Relaxed structures from a DFT study of these cases:
- tetrakis(ethylmethylamido)hafnium adsorbed on a full inhibitor layer of (dimethylamino)trimethylsilane (bound by SiMe3(NMe2) → SiC5H14N* + ½ H2; 1.9 per nm²), less one molecule per cell, on bare Ru(0001)
- the reaction [C5H14NSi]* + Hf(NEtMe)4 → NEtMe* + [C5H14NSi]Hf(NEtMe)3* (Hf(NEtMe)4 = tetrakis(ethylmethylamido)hafnium) at a full inhibitor layer of (dimethylamino)trimethylsilane (bound by SiMe3(NMe2) → SiC5H14N* + ½ H2; 1.9 per nm²) on bare Ru(0001)
- the reaction Hf(NEtMe)4 → C12H31HfN4* + H* (by C-H scission; Hf(NEtMe)4 = tetrakis(ethylmethylamido)hafnium) at a full inhibitor layer of (dimethylamino)trimethylsilane (bound by SiMe3(NMe2) → SiC5H14N* + ½ H2; 1.9 per nm²), less one molecule per cell, on bare Ru(0001)
- the reaction Hf(NEtMe)4 → C12H31HfN4* + H* (by C-H scission; Hf(NEtMe)4 = tetrakis(ethylmethylamido)hafnium) at a full inhibitor layer of (dimethylamino)trimethylsilane (bound by SiMe3(NMe2) → SiC5H14N* + ½ H2; 1.9 per nm²) on bare Ru(0001)
- tetrakis(ethylmethylamido)hafnium adsorbed on a full inhibitor layer of (dimethylamino)trimethylsilane (bound by SiMe3(NMe2) → SiC5H14N* + ½ H2; 1.9 per nm²) on bare Ru(0001)
- the reaction Hf(NEtMe)4 → Hf(NEtMe)3* + NEtMe* (Hf(NEtMe)4 = tetrakis(ethylmethylamido)hafnium) at a full inhibitor layer of (dimethylamino)trimethylsilane (bound by SiMe3(NMe2) → SiC5H14N* + ½ H2; 1.9 per nm²) on bare Ru(0001)

They can include metastable forms and reference structures, such as a clean host or a free molecule. Learned potentials proposed many of the starting structures, and made any amorphous part.

A slab (C10H28N2Ru100Si2), relaxed in r2SCAN+rVV10 with the first 50 atoms held:
142
Lattice="13.485 0 0 -6.7425 11.6784 0 0 0 25" pbc="T T F"
Ru 0 1.557 6
Ru 2.697 1.557 6
Ru 5.394 1.557 6
Ru 8.091 1.557 6
Ru 10.788 1.557 6
Ru -1.349 3.893 6
Ru 1.348 3.893 6
Ru 4.045 3.893 6
Ru 6.742 3.893 6
Ru 9.439 3.893 6
Ru -2.697 6.229 6
Ru 0 6.229 6
Ru 2.697 6.229 6
Ru 5.394 6.229 6
Ru 8.091 6.229 6
Ru -4.046 8.564 6
Ru -1.349 8.564 6
Ru 1.348 8.564 6
Ru 4.045 8.564 6
Ru 6.742 8.564 6
Ru -5.394 10.9 6
Ru -2.697 10.9 6
Ru 0 10.9 6
Ru 2.697 10.9 6
Ru 5.394 10.9 6
Ru 1.348 0.779 8.126
Ru 4.045 0.779 8.126
Ru 6.742 0.779 8.126
Ru 9.439 0.779 8.126
Ru 12.136 0.779 8.126
Ru 0 3.114 8.126
Ru 2.697 3.114 8.126
Ru 5.394 3.114 8.126
Ru 8.091 3.114 8.126
Ru 10.788 3.114 8.126
Ru -1.349 5.45 8.126
Ru 1.348 5.45 8.126
Ru 4.045 5.45 8.126
Ru 6.742 5.45 8.126
Ru 9.439 5.45 8.126
Ru -2.697 7.786 8.126
Ru 0 7.786 8.126
Ru 2.697 7.786 8.126
Ru 5.394 7.786 8.126
Ru 8.091 7.786 8.126
Ru -4.046 10.121 8.126
Ru -1.349 10.121 8.126
Ru 1.348 10.121 8.126
Ru 4.045 10.121 8.126
Ru 6.742 10.121 8.126
Ru -0.001 1.573 10.226
Ru 5.393 1.568 10.249
Ru 8.097 1.56 10.248
Ru 6.74 3.893 10.249
Ru -1.346 8.558 10.226
Ru 6.741 8.561 10.248
Ru -5.389 10.901 10.25
Ru -2.693 10.887 10.246
Ru 5.39 10.899 10.25
Ru 2.694 1.56 10.269
Ru 10.784 1.555 10.268
Ru -1.344 3.889 10.252
Ru 1.342 3.891 10.257
Ru 4.045 3.895 10.251
Ru 9.435 3.899 10.25
Ru -2.703 6.23 10.255
Ru 0 6.231 10.259
Ru 2.699 6.231 10.258
Ru 5.394 6.229 10.251
Ru 8.091 6.227 10.252
Ru -4.043 8.566 10.256
Ru 1.339 8.568 10.26
Ru 4.042 8.566 10.252
Ru 0.008 10.889 10.251
Ru 2.686 10.893 10.254
Ru 1.352 0.774 12.325
Ru 4.046 0.765 12.312
Ru 6.723 0.805 12.297
Ru 9.451 0.798 12.296
Ru 12.128 0.774 12.332
Ru 2.737 3.137 12.298
Ru 8.106 3.125 12.305
Ru 10.736 3.127 12.294
Ru 5.378 3.153 12.306
Ru -1.355 5.45 12.311
Ru 1.355 5.445 12.315
Ru 6.742 5.445 12.302
Ru 4.05 5.451 12.305
Ru 9.436 5.455 12.303
Ru -2.711 7.792 12.294
Ru -0.022 7.782 12.286
Ru 2.716 7.776 12.293
Ru 5.393 7.789 12.305
Ru 8.095 7.792 12.305
Ru -4.069 10.095 12.3
Ru 4.071 10.113 12.289
Ru 6.747 10.073 12.294
Ru -1.348 10.165 12.334
Ru -0.002 3.104 12.39
Ru 1.371 10.097 12.412
C 0 1.615 13.949
C -1.192 11.52 14.027
H 6.312 0.706 14.171
H 0.911 0.917 14.161
H 12.577 0.914 14.165
H 4.625 0.28 14.471
H -1.381 5.44 14.484
H 1.077 5.57 14.472
N 1.337 10.156 14.717
H -0.955 7.928 14.805
H 3.196 11.154 14.821
H 8.533 0.557 14.851
H 1.377 8.043 14.917
H 2.963 8.828 14.956
C 2.177 11.275 15.207
C 1.92 8.916 15.279
Si -0.397 10.346 15.251
C -1.309 4.987 15.512
C 1.07 5.114 15.503
Si 0.011 2.545 15.62
H -2.177 4.339 15.623
H 2.004 4.57 15.62
C -1.179 8.683 15.564
H -2.268 8.802 15.564
N -0.077 4.277 15.688
H 2.466 2.227 15.755
H 11.092 2.005 15.895
H -1.389 5.832 16.204
H 1.052 5.967 16.194
H 2.217 11.288 16.303
C 1.619 2.049 16.424
H 1.896 8.932 16.379
C 11.986 1.911 16.518
H -0.875 8.305 16.546
H 1.599 0.977 16.639
H 12.114 0.848 16.741
H 6.679 0.562 16.872
C -0.396 11.202 16.922
H -1.422 11.204 17.302
H 1.795 2.585 17.358
H 11.811 2.44 17.457
H 0.219 10.679 17.66

A slab (C22H60HfN6Ru100Si2), relaxed in r2SCAN+rVV10 with the first 50 atoms held:
191
Lattice="13.485 0 0 -6.7425 11.6784 0 0 0 27.5" pbc="T T F"
Ru 0 1.557 6
Ru 2.697 1.557 6
Ru 5.394 1.557 6
Ru 8.091 1.557 6
Ru 10.788 1.557 6
Ru -1.349 3.893 6
Ru 1.348 3.893 6
Ru 4.045 3.893 6
Ru 6.742 3.893 6
Ru 9.439 3.893 6
Ru -2.697 6.229 6
Ru 0 6.229 6
Ru 2.697 6.229 6
Ru 5.394 6.229 6
Ru 8.091 6.229 6
Ru -4.046 8.564 6
Ru -1.349 8.564 6
Ru 1.348 8.564 6
Ru 4.045 8.564 6
Ru 6.742 8.564 6
Ru -5.394 10.9 6
Ru -2.697 10.9 6
Ru 0 10.9 6
Ru 2.697 10.9 6
Ru 5.394 10.9 6
Ru 1.348 0.779 8.126
Ru 4.045 0.779 8.126
Ru 6.742 0.779 8.126
Ru 9.439 0.779 8.126
Ru 12.136 0.779 8.126
Ru 0 3.114 8.126
Ru 2.697 3.114 8.126
Ru 5.394 3.114 8.126
Ru 8.091 3.114 8.126
Ru 10.788 3.114 8.126
Ru -1.349 5.45 8.126
Ru 1.348 5.45 8.126
Ru 4.045 5.45 8.126
Ru 6.742 5.45 8.126
Ru 9.439 5.45 8.126
Ru -2.697 7.786 8.126
Ru 0 7.786 8.126
Ru 2.697 7.786 8.126
Ru 5.394 7.786 8.126
Ru 8.091 7.786 8.126
Ru -4.046 10.121 8.126
Ru -1.349 10.121 8.126
Ru 1.348 10.121 8.126
Ru 4.045 10.121 8.126
Ru 6.742 10.121 8.126
Ru 2.696 1.563 10.226
Ru 5.397 1.561 10.241
Ru 8.095 1.559 10.245
Ru 1.345 3.892 10.237
Ru 4.039 3.892 10.219
Ru 6.757 3.902 10.244
Ru -0.004 6.234 10.25
Ru 2.696 6.225 10.241
Ru 5.389 6.216 10.24
Ru -1.353 8.56 10.225
Ru 4.039 8.575 10.239
Ru -5.388 10.908 10.244
Ru 0.008 10.884 10.246
Ru 5.387 10.906 10.246
Ru 0.007 1.568 10.251
Ru 10.79 1.563 10.257
Ru -1.344 3.887 10.256
Ru 9.439 3.907 10.257
Ru -2.717 6.234 10.269
Ru 8.09 6.238 10.302
Ru -4.049 8.545 10.258
Ru 6.742 8.55 10.287
Ru 1.338 8.581 10.259
Ru -2.688 10.888 10.254
Ru 2.693 10.899 10.254
Ru 1.317 0.782 12.319
Ru 4.032 0.772 12.272
Ru 6.72 0.796 12.291
Ru 9.457 0.786 12.279
Ru 12.143 0.784 12.326
Ru 2.691 3.1 12.28
Ru 5.401 3.1 12.282
Ru 8.087 3.099 12.278
Ru 10.792 3.108 12.279
Ru -1.325 5.481 12.278
Ru 1.327 5.489 12.281
Ru -2.662 7.79 12.292
Ru -0.017 7.772 12.291
Ru 2.666 7.796 12.267
Ru 5.352 7.771 12.305
Ru -4.026 10.122 12.288
Ru 4.05 10.113 12.275
Ru 6.731 10.148 12.27
Ru -1.332 10.159 12.332
Ru 0.049 3.147 12.4
Ru 6.707 5.391 12.404
Ru 9.496 5.406 12.448
Ru 4.041 5.492 12.392
Ru 1.392 10.122 12.409
Ru 8.082 7.889 12.461
H 3.944 3.934 13.313
C 0.182 0.353 14.112
H 6.295 0.699 14.15
H 5.065 7.308 14.148
C -1.137 11.444 14.066
H 12.567 0.659 14.251
C 4.772 6.205 14.255
H -4.414 10.325 14.378
H 4.666 0.166 14.488
H 10.231 3.024 14.527
N 6.031 5.502 14.533
H 6.951 11.007 14.503
H 8.532 3.304 14.621
H 5.407 3.451 14.625
N 9.611 5.063 14.64
H -3.358 8.906 14.621
H -1.918 5.947 14.72
N 8.093 8.435 14.68
H 6.149 9.335 14.698
H 3.27 11.422 14.71
H 8.543 0.737 14.775
H 3.391 1.93 14.835
N 0.362 3.134 14.774
H -1.455 4.134 14.812
H 2.222 4.118 14.756
H 0.816 5.193 14.833
Hf 7.953 6.338 14.839
N 1.474 10.315 14.757
H 3.17 9.085 14.922
C -4.303 9.353 14.935
C 9.489 3.659 15.043
H -0.851 8.036 15.002
H 1.622 8.235 15.023
H 2.833 6.627 15.066
C 1.231 4.239 15.192
C 5.901 4.227 15.236
C 2.267 11.497 15.151
Si 0.954 1.53 15.332
H 11.927 2.455 15.318
C -2.851 5.875 15.298
H -3.193 6.924 15.346
C 2.151 9.138 15.323
Si -0.235 10.44 15.343
C -0.954 3.359 15.376
C 3.789 6.252 15.422
C 6.82 8.773 15.365
H 6.889 3.842 15.494
H 6.269 7.834 15.537
C 2.79 1.553 15.664
H 3.609 5.261 15.834
C -0.848 8.748 15.832
H 3.119 0.535 15.893
H -4.218 9.64 15.991
H 5.338 4.326 16.168
H 4.137 6.899 16.239
H -1.869 8.84 16.211
H 2.366 11.564 16.243
H 1.313 4.292 16.29
H -2.64 5.55 16.318
H -0.862 3.663 16.427
H 2.205 9.191 16.423
C 9.508 3.371 16.538
H 2.981 2.161 16.555
H -0.237 8.351 16.648
H 7.34 10.457 16.625
H 9.249 2.322 16.7
C 6.94 9.451 16.714
H 6.803 0.793 16.798
C -0.233 11.429 16.948
H 10.486 3.537 16.988
N 7.89 6.343 16.975
H 12.708 0.986 17.124
C 0.269 1.298 17.085
H 8.782 3.999 17.056
H 5.829 6.05 17.096
H 5.944 9.534 17.155
H -3.748 7.321 17.336
H 7.57 8.876 17.393
H -1.251 11.438 17.352
H 0.861 0.557 17.626
H 0.361 2.232 17.648
H 0.415 10.999 17.717
C 6.685 6.138 17.764
C 8.978 6.733 17.857
H 6.801 3.996 18.131
H 9.5 5.883 18.326
H 6.491 7.036 18.382
C 6.707 4.926 18.696
H 8.607 7.36 18.683
H 5.782 4.877 19.277
H 7.537 4.978 19.402

A slab (C22H60HfN6Ru100Si2), relaxed in r2SCAN+rVV10 with the first 50 atoms held:
191
Lattice="13.485 0 0 -6.7425 11.6784 0 0 0 27.5" pbc="T T F"
Ru 0 1.557 6
Ru 2.697 1.557 6
Ru 5.394 1.557 6
Ru 8.091 1.557 6
Ru 10.788 1.557 6
Ru -1.349 3.893 6
Ru 1.348 3.893 6
Ru 4.045 3.893 6
Ru 6.742 3.893 6
Ru 9.439 3.893 6
Ru -2.697 6.229 6
Ru 0 6.229 6
Ru 2.697 6.229 6
Ru 5.394 6.229 6
Ru 8.091 6.229 6
Ru -4.046 8.564 6
Ru -1.349 8.564 6
Ru 1.348 8.564 6
Ru 4.045 8.564 6
Ru 6.742 8.564 6
Ru -5.394 10.9 6
Ru -2.697 10.9 6
Ru 0 10.9 6
Ru 2.697 10.9 6
Ru 5.394 10.9 6
Ru 1.348 0.779 8.126
Ru 4.045 0.779 8.126
Ru 6.742 0.779 8.126
Ru 9.439 0.779 8.126
Ru 12.136 0.779 8.126
Ru 0 3.114 8.126
Ru 2.697 3.114 8.126
Ru 5.394 3.114 8.126
Ru 8.091 3.114 8.126
Ru 10.788 3.114 8.126
Ru -1.349 5.45 8.126
Ru 1.348 5.45 8.126
Ru 4.045 5.45 8.126
Ru 6.742 5.45 8.126
Ru 9.439 5.45 8.126
Ru -2.697 7.786 8.126
Ru 0 7.786 8.126
Ru 2.697 7.786 8.126
Ru 5.394 7.786 8.126
Ru 8.091 7.786 8.126
Ru -4.046 10.121 8.126
Ru -1.349 10.121 8.126
Ru 1.348 10.121 8.126
Ru 4.045 10.121 8.126
Ru 6.742 10.121 8.126
Ru 0.015 1.547 10.213
Ru 8.093 1.558 10.243
Ru -1.354 3.904 10.235
Ru 1.359 3.898 10.245
Ru 4.035 3.895 10.231
Ru 6.757 3.897 10.239
Ru 9.428 3.907 10.244
Ru 0 6.24 10.246
Ru 5.394 6.222 10.234
Ru -1.349 8.563 10.229
Ru 4.044 8.57 10.246
Ru 2.69 10.896 10.249
Ru 10.791 1.549 10.253
Ru 2.686 1.553 10.261
Ru 5.389 1.558 10.25
Ru -2.713 6.241 10.263
Ru 2.696 6.226 10.251
Ru 8.095 6.233 10.291
Ru 6.745 8.548 10.282
Ru -4.051 8.553 10.256
Ru 1.335 8.58 10.261
Ru -5.395 10.913 10.253
Ru -2.69 10.893 10.259
Ru 0.005 10.886 10.252
Ru 5.398 10.903 10.257
Ru 4.008 0.783 12.298
Ru 6.721 0.794 12.294
Ru 9.451 0.778 12.272
Ru 12.138 0.776 12.327
Ru 0.003 3.124 12.284
Ru 2.716 3.131 12.31
Ru 5.389 3.105 12.277
Ru 8.09 3.098 12.273
Ru 10.77 3.105 12.258
Ru -1.31 5.484 12.281
Ru 1.331 5.486 12.308
Ru -2.673 7.807 12.288
Ru -0.006 7.779 12.292
Ru 2.673 7.804 12.272
Ru 5.362 7.785 12.312
Ru 4.069 10.118 12.275
Ru 6.723 10.13 12.294
Ru -4.056 10.156 12.282
Ru -1.335 10.167 12.341
Ru 1.318 0.817 12.423
Ru 6.712 5.378 12.382
Ru 9.528 5.397 12.441
Ru 4.051 5.488 12.393
Ru 8.107 7.891 12.448
Ru 1.39 10.125 12.409
H 2.698 4.673 13.359
C 0.032 1.628 13.983
H 12.428 1.197 14.121
H -0.184 2.791 14.077
C -1.136 11.431 14.092
H 6.288 0.693 14.158
H 5.195 7.233 14.21
C 4.861 6.146 14.266
H 10.581 3.018 14.411
H 5.131 3.462 14.427
H 4.668 0.151 14.531
H 8.823 3.187 14.54
H -1.502 5.03 14.516
N 6.094 5.377 14.487
H -3.951 9.938 14.54
N 9.857 5.005 14.624
H -3.168 8.353 14.633
H 3.271 11.515 14.646
N 8.209 8.279 14.653
N 1.514 10.343 14.736
H 8.506 0.773 14.772
Hf 8.052 6.167 14.778
H 7.074 10.046 14.754
C 9.768 3.579 14.95
H -2.262 6.586 14.912
H 3.259 9.177 14.897
C 5.859 4.048 15.043
H -0.651 8.007 15.022
H 1.745 8.264 14.997
H 6.161 8.571 14.969
C -4.023 8.925 15.002
H 6.791 3.484 15.091
H 1.485 3.981 15.148
C -2.336 5.515 15.075
H 2.956 6.634 15.117
C 2.277 11.547 15.115
C 7.099 9.052 15.247
C 2.238 9.188 15.297
C 3.871 6.133 15.423
Si -0.188 10.44 15.353
H 2.871 1.599 15.732
H 3.591 5.114 15.685
H -4.39 11.601 15.715
Si 0.424 1.492 15.839
C -0.705 8.72 15.85
H 5.596 11.258 15.941
H 5.427 4.094 16.048
H -2.147 5.302 16.134
H -3.918 9.064 16.087
C 2.161 0.892 16.174
C 1.131 4.117 16.173
H 0.655 5.107 16.219
H -1.726 8.733 16.234
H 2.413 11.601 16.204
H 4.267 6.632 16.318
C 9.859 3.214 16.425
H 2.292 9.24 16.396
H 9.64 2.152 16.543
N 0.199 3.072 16.549
C 12.548 0.442 16.575
H 11.64 1.051 16.597
H -0.061 8.37 16.661
H 6.834 0.798 16.803
H 10.853 3.396 16.832
H 2.009 4.142 16.841
C 7.161 9.202 16.766
N 7.932 6.01 16.873
H -3.594 6.798 16.939
H 9.121 3.782 16.991
C -0.185 11.43 16.955
H 6.17 9.446 17.147
H -5.644 9.989 17.091
H 2.358 0.826 17.25
H 5.902 5.722 17.209
H 7.464 8.256 17.209
H -1.201 11.422 17.364
H 12.75 0.09 17.587
C 9.124 6.394 17.607
H 0.475 11.012 17.72
C 6.831 5.741 17.78
C -0.2 3.213 17.936
H 6.969 3.576 17.908
H -0.671 4.193 18.094
H -0.921 2.448 18.221
H 9.597 5.564 18.154
H 8.906 7.18 18.349
H 6.73 6.575 18.498
H 0.655 3.154 18.63
C 6.948 4.441 18.575
H 6.095 4.328 19.249
H 7.854 4.418 19.185

A slab (C10H28N2Ru100Si2), relaxed in r2SCAN+rVV10 with the first 50 atoms held:
142
Lattice="13.485 0 0 -6.7425 11.6784 0 0 0 25" pbc="T T F"
Ru 0 1.557 6
Ru 2.697 1.557 6
Ru 5.394 1.557 6
Ru 8.091 1.557 6
Ru 10.788 1.557 6
Ru -1.349 3.893 6
Ru 1.348 3.893 6
Ru 4.045 3.893 6
Ru 6.742 3.893 6
Ru 9.439 3.893 6
Ru -2.697 6.229 6
Ru 0 6.229 6
Ru 2.697 6.229 6
Ru 5.394 6.229 6
Ru 8.091 6.229 6
Ru -4.046 8.564 6
Ru -1.349 8.564 6
Ru 1.348 8.564 6
Ru 4.045 8.564 6
Ru 6.742 8.564 6
Ru -5.394 10.9 6
Ru -2.697 10.9 6
Ru 0 10.9 6
Ru 2.697 10.9 6
Ru 5.394 10.9 6
Ru 1.348 0.779 8.126
Ru 4.045 0.779 8.126
Ru 6.742 0.779 8.126
Ru 9.439 0.779 8.126
Ru 12.136 0.779 8.126
Ru 0 3.114 8.126
Ru 2.697 3.114 8.126
Ru 5.394 3.114 8.126
Ru 8.091 3.114 8.126
Ru 10.788 3.114 8.126
Ru -1.349 5.45 8.126
Ru 1.348 5.45 8.126
Ru 4.045 5.45 8.126
Ru 6.742 5.45 8.126
Ru 9.439 5.45 8.126
Ru -2.697 7.786 8.126
Ru 0 7.786 8.126
Ru 2.697 7.786 8.126
Ru 5.394 7.786 8.126
Ru 8.091 7.786 8.126
Ru -4.046 10.121 8.126
Ru -1.349 10.121 8.126
Ru 1.348 10.121 8.126
Ru 4.045 10.121 8.126
Ru 6.742 10.121 8.126
Ru 0.012 1.55 10.219
Ru 5.392 1.57 10.246
Ru 8.098 1.561 10.245
Ru 6.74 3.895 10.249
Ru 0 6.232 10.25
Ru -1.348 8.56 10.228
Ru -2.696 10.888 10.249
Ru 2.686 1.556 10.264
Ru 10.783 1.555 10.255
Ru -1.347 3.896 10.251
Ru 1.351 3.896 10.259
Ru 4.046 3.895 10.255
Ru 9.436 3.899 10.255
Ru -2.699 6.229 10.258
Ru 2.696 6.231 10.259
Ru 5.395 6.231 10.25
Ru 8.09 6.229 10.251
Ru -4.046 8.565 10.254
Ru 1.341 8.571 10.263
Ru 4.044 8.566 10.251
Ru 6.741 8.56 10.252
Ru -5.391 10.909 10.254
Ru 0.008 10.888 10.251
Ru 2.685 10.894 10.255
Ru 5.39 10.899 10.256
Ru 4.032 0.767 12.309
Ru 6.723 0.802 12.294
Ru 9.454 0.803 12.294
Ru 12.127 0.772 12.319
Ru 0.005 3.124 12.326
Ru 2.73 3.148 12.304
Ru 8.104 3.125 12.303
Ru 10.741 3.141 12.295
Ru 5.384 3.152 12.301
Ru 4.041 5.449 12.309
Ru 6.743 5.446 12.303
Ru -1.349 5.463 12.302
Ru 1.349 5.458 12.303
Ru 9.445 5.455 12.308
Ru -2.707 7.789 12.299
Ru -0.017 7.76 12.293
Ru 2.712 7.768 12.295
Ru 5.393 7.791 12.306
Ru 8.098 7.795 12.306
Ru -4.077 10.112 12.304
Ru 4.067 10.113 12.29
Ru 6.743 10.078 12.303
Ru -1.352 10.171 12.333
Ru 1.341 0.772 12.39
Ru 1.37 10.097 12.411
C 0.056 1.499 13.935
C -1.16 11.518 14.024
H 12.443 1.125 14.132
H 6.366 0.688 14.165
H -0.035 2.646 14.156
H 4.676 0.306 14.466
N 1.339 10.116 14.716
H -1.039 7.933 14.818
H 3.219 11.074 14.818
H 8.582 0.508 14.857
H 1.326 7.998 14.935
H 2.933 8.744 14.932
C 2.204 11.215 15.208
C 1.899 8.861 15.275
Si -0.391 10.336 15.261
H 2.917 1.975 15.431
H 7.352 10.222 15.358
H 2.931 0.216 15.568
C -1.22 8.699 15.578
H -2.303 8.862 15.595
Si 0.633 0.982 15.688
H 5.729 10.782 15.72
C 2.468 1.127 15.955
H 11.402 2.634 16.023
C 6.782 10.92 15.979
H -0.028 4.096 16.116
H 2.246 11.224 16.304
H 1.9 8.889 16.374
H -0.92 8.304 16.553
H 11.494 1.022 16.768
C 11.865 2.047 16.834
N -0.167 2.07 16.782
H 6.748 0.559 16.858
C 0.342 3.427 16.912
H 1.432 3.437 16.878
C -0.369 11.214 16.92
H 2.693 1.205 17.022
H 6.92 10.638 17.026
H -1.399 11.263 17.287
H 0.215 10.677 17.672
H 11.517 2.468 17.784
H 0.029 3.855 17.871
